Relaxed structures: P63/mmc Zr(10-10) on Pmmn Cu3Ge(100)

4 cells of Zr(10-10) on 3 of Cu3Ge(100), with [0001] along [010]; the film is strained by +4.7% and +1.5% in the plane and −2.4% along its normal. The learned potential PET-MAD placed the film on the substrate, for up to three pairs of terminations. DFT then relaxed up to 6 Å on each side of the interface, with the rest of the substrate held and the rest of the film rigid, and the same atoms of each slab alone.

The interface (Cu54Ge18Zr40), relaxed in r2SCAN+rVV10:
112
Lattice="0 5.2182 0 -13.5581 0 0 0 0 38.4" pbc="T T F"
Ge -9.812 2.613 7.312
Ge -5.293 2.613 7.312
Ge -0.773 2.613 7.312
Cu -9.791 0.004 7.445
Cu -5.272 0.004 7.445
Cu -0.752 0.004 7.445
Cu -12.046 1.326 7.458
Cu -7.527 1.326 7.458
Cu -3.007 1.326 7.458
Cu -12.048 3.897 7.459
Cu -7.529 3.897 7.459
Cu -3.01 3.897 7.459
Ge -12.759 0.003 9.479
Ge -8.24 0.003 9.479
Ge -3.721 0.003 9.479
Cu -10.541 1.333 9.512
Cu -6.022 1.333 9.512
Cu -1.502 1.333 9.512
Cu -12.846 2.611 9.522
Cu -8.327 2.611 9.522
Cu -3.807 2.611 9.522
Cu -10.54 3.891 9.51
Cu -6.021 3.891 9.51
Cu -1.502 3.891 9.51
Cu -9.772 0 11.563
Cu -5.252 0 11.563
Cu -0.733 0 11.563
Cu -12.037 1.298 11.566
Cu -7.518 1.298 11.566
Cu -2.998 1.298 11.566
Ge -9.818 2.609 11.595
Ge -5.298 2.609 11.595
Ge -0.779 2.609 11.595
Cu -12.038 3.921 11.565
Cu -7.519 3.921 11.565
Cu -2.999 3.921 11.565
Ge -8.283 0.028 13.617
Cu -6.077 1.316 13.619
Cu -1.5 1.328 13.65
Cu -8.318 2.581 13.641
Cu -3.736 2.639 13.639
Cu -6.036 3.914 13.629
Ge -3.69 5.216 13.616
Ge -12.768 0.01 13.653
Cu -10.585 1.309 13.67
Cu -12.81 2.613 13.682
Cu -10.569 3.905 13.664
Cu -1.507 3.927 13.684
Cu -5.197 0.053 15.624
Ge -5.241 2.541 15.602
Cu -7.624 3.94 15.589
Cu -3.002 1.338 15.71
Ge -9.82 2.605 15.741
Ge -0.783 2.642 15.75
Cu -0.713 0.106 15.769
Cu -11.973 1.304 15.818
Cu -7.482 1.305 15.818
Cu -12.097 3.93 15.759
Cu -2.945 3.98 15.842
Cu -9.785 5.184 15.758
Cu -6.045 3.85 17.344
Cu -1.753 1.466 17.837
Cu -10.717 3.769 17.848
Ge -8.087 0.003 17.905
Ge -3.833 0.033 17.904
Ge -12.674 0.096 17.912
Cu -10.242 1.242 17.863
Cu -12.863 2.493 17.914
Cu -8.238 2.724 17.874
Cu -3.881 2.719 17.884
Cu -1.297 4.027 17.869
Cu -6.022 1.371 18.071
Zr -6.023 4.004 19.866
Zr -9.394 3.987 20.136
Zr -2.657 3.855 20.153
Zr -0.818 1.315 20.321
Zr -11.234 1.419 20.332
Zr -12.859 3.867 20.283
Zr -4.302 1.389 20.399
Zr -7.749 1.456 20.408
Zr -7.653 4.343 22.5
Zr -4.415 4.337 22.512
Zr -11.062 4.534 22.577
Zr -1.052 4.526 22.607
Zr -9.423 1.839 23.055
Zr -2.658 1.841 23.054
Zr -12.818 1.878 23.066
Zr -6.036 1.767 23.157
Zr -12.82 4.401 25.127
Zr -9.43 4.401 25.127
Zr -6.041 4.401 25.127
Zr -2.651 4.401 25.127
Zr -11.124 1.792 25.956
Zr -7.734 1.792 25.956
Zr -4.345 1.792 25.956
Zr -0.955 1.792 25.956
Zr -11.135 4.407 27.893
Zr -7.745 4.407 27.893
Zr -4.356 4.407 27.893
Zr -0.966 4.407 27.893
Zr -12.826 1.796 28.624
Zr -9.437 1.796 28.624
Zr -6.048 1.796 28.624
Zr -2.658 1.796 28.624
Zr -12.836 4.403 30.492
Zr -9.447 4.403 30.492
Zr -6.057 4.403 30.492
Zr -2.667 4.403 30.492
Zr -11.143 1.794 31.143
Zr -7.753 1.794 31.143
Zr -4.364 1.794 31.143
Zr -0.974 1.794 31.143

The strained slab of P63/mmc Zr(10-10) alone (Zr40), relaxed in r2SCAN+rVV10:
40
Lattice="0 5.2182 0 -13.5581 0 0 0 0 25.6" pbc="T T F"
Zr -12.801 3.719 7.346
Zr -9.395 3.713 7.315
Zr -6.071 3.72 7.307
Zr -2.636 3.723 7.397
Zr -11.104 1.338 7.708
Zr -7.724 1.324 7.696
Zr -4.366 1.349 7.709
Zr -0.928 1.339 7.7
Zr -11.087 4.477 9.713
Zr -7.732 4.483 9.724
Zr -4.375 4.481 9.713
Zr -0.924 4.492 9.727
Zr -12.799 1.947 10.295
Zr -9.418 1.943 10.303
Zr -6.038 1.946 10.307
Zr -2.647 1.944 10.277
Zr -12.804 4.464 12.333
Zr -9.415 4.464 12.333
Zr -6.025 4.464 12.333
Zr -2.635 4.464 12.333
Zr -11.108 1.855 13.161
Zr -7.719 1.855 13.161
Zr -4.329 1.855 13.161
Zr -0.94 1.855 13.161
Zr -11.119 4.47 15.099
Zr -7.73 4.47 15.099
Zr -4.34 4.47 15.099
Zr -0.951 4.47 15.099
Zr -12.811 1.859 15.829
Zr -9.421 1.859 15.829
Zr -6.032 1.859 15.829
Zr -2.642 1.859 15.829
Zr -12.82 4.466 17.698
Zr -9.431 4.466 17.698
Zr -6.041 4.466 17.698
Zr -2.652 4.466 17.698
Zr -11.127 1.857 18.349
Zr -7.737 1.857 18.349
Zr -4.348 1.857 18.349
Zr -0.958 1.857 18.349
